Relaxed structures: Pmmn Cu3Sn(100) on F-43m AlSb(110)

4 cells of Cu3Sn(100) on 4 of AlSb(110), with [01-1] along [1-1-2]; the film is strained by +4.7% and −1.2% in the plane and −1.3% along its normal. The learned potential PET-MAD placed the film on the substrate, for up to three pairs of terminations. DFT then relaxed up to 6 Å on each side of the interface, with the rest of the substrate held and the rest of the film rigid, and the same atoms of each slab alone.

The strained slab of Pmmn Cu3Sn(100) alone (72 Cu and 24 Sn atoms), relaxed in r2SCAN+rVV10:
96
Lattice="4.3594 6.1652 0 -13.0783 6.1652 0 0 0 25.6" pbc="T T F"
Sn -0.667 3.77 7.315
Sn -7.207 6.854 7.316
Sn -1.755 8.397 7.314
Sn -8.29 11.477 7.315
Cu -1.397 1.124 7.621
Cu 1.116 1.76 7.613
Cu -7.951 4.207 7.621
Cu -5.432 4.842 7.612
Cu -2.508 5.753 7.618
Cu 0.009 6.372 7.614
Cu -9.046 8.831 7.62
Cu -6.524 9.457 7.613
Cu -3.413 3.309 7.675
Cu 2.04 4.839 7.673
Cu -9.948 6.378 7.673
Cu -4.5 7.917 7.673
Sn -3.098 1.467 9.6
Cu -5.055 3.414 9.644
Cu -2.146 4.237 9.645
Sn -9.639 4.548 9.608
Cu 0.4 4.956 9.645
Cu 3.3 5.776 9.645
Sn -4.189 6.089 9.612
Cu -11.59 6.498 9.644
Cu -8.689 7.317 9.646
Cu -6.142 8.037 9.645
Cu -3.241 8.856 9.645
Sn -10.727 9.175 9.613
Cu -0.346 2.204 9.681
Cu -6.889 5.285 9.68
Cu -1.439 6.827 9.681
Cu -7.978 9.909 9.68
Cu -1.486 1.087 11.736
Cu 1.157 1.772 11.742
Cu -3.429 3.23 11.7
Cu -8.022 4.168 11.738
Cu 2.02 4.776 11.704
Cu -5.382 4.853 11.742
Cu -2.571 5.709 11.74
Cu -9.969 6.315 11.703
Cu 0.072 6.4 11.739
Cu -4.52 7.858 11.704
Cu -9.109 8.793 11.74
Cu -6.472 9.479 11.741
Sn -0.665 3.78 11.809
Sn -7.205 6.86 11.809
Sn -1.756 8.402 11.809
Sn -8.295 11.486 11.809
Sn -3.108 1.511 13.805
Sn -9.647 4.593 13.805
Sn -4.198 6.135 13.805
Sn -10.737 9.217 13.805
Cu -0.348 2.099 13.896
Cu -4.958 3.507 13.865
Cu -2.274 4.216 13.866
Cu 0.492 5.048 13.865
Cu -6.887 5.181 13.896
Cu 3.175 5.758 13.866
Cu -11.497 6.59 13.865
Cu -1.438 6.723 13.896
Cu -8.813 7.299 13.866
Cu -6.047 8.131 13.865
Cu -3.364 8.84 13.866
Cu -7.977 9.805 13.896
Cu -1.622 1.088 15.948
Cu -3.426 3.1 15.924
Cu -8.161 4.171 15.948
Cu 2.023 4.641 15.924
Cu -2.712 5.712 15.948
Cu -9.965 6.183 15.924
Cu -4.516 7.724 15.924
Cu -9.251 8.795 15.948
Cu 1.27 1.89 15.955
Sn -0.681 3.848 15.989
Cu -5.269 4.972 15.955
Cu 0.181 6.513 15.955
Sn -7.22 6.931 15.989
Sn -1.77 8.472 15.989
Cu -6.358 9.596 15.955
Sn -8.31 11.555 15.989
Cu -0.351 2.011 17.925
Cu -6.89 5.093 17.925
Cu -1.44 6.635 17.925
Cu -7.98 9.717 17.925
Cu -4.871 3.523 17.998
Cu -2.369 4.175 17.975
Cu 0.578 5.065 17.998
Cu 3.08 5.716 17.975
Cu -11.41 6.606 17.998
Cu -8.908 7.258 17.975
Cu -5.961 8.147 17.998
Cu -3.459 8.799 17.975
Sn -3.111 1.512 18.302
Sn -9.65 4.594 18.302
Sn -4.201 6.136 18.302
Sn -10.74 9.218 18.302
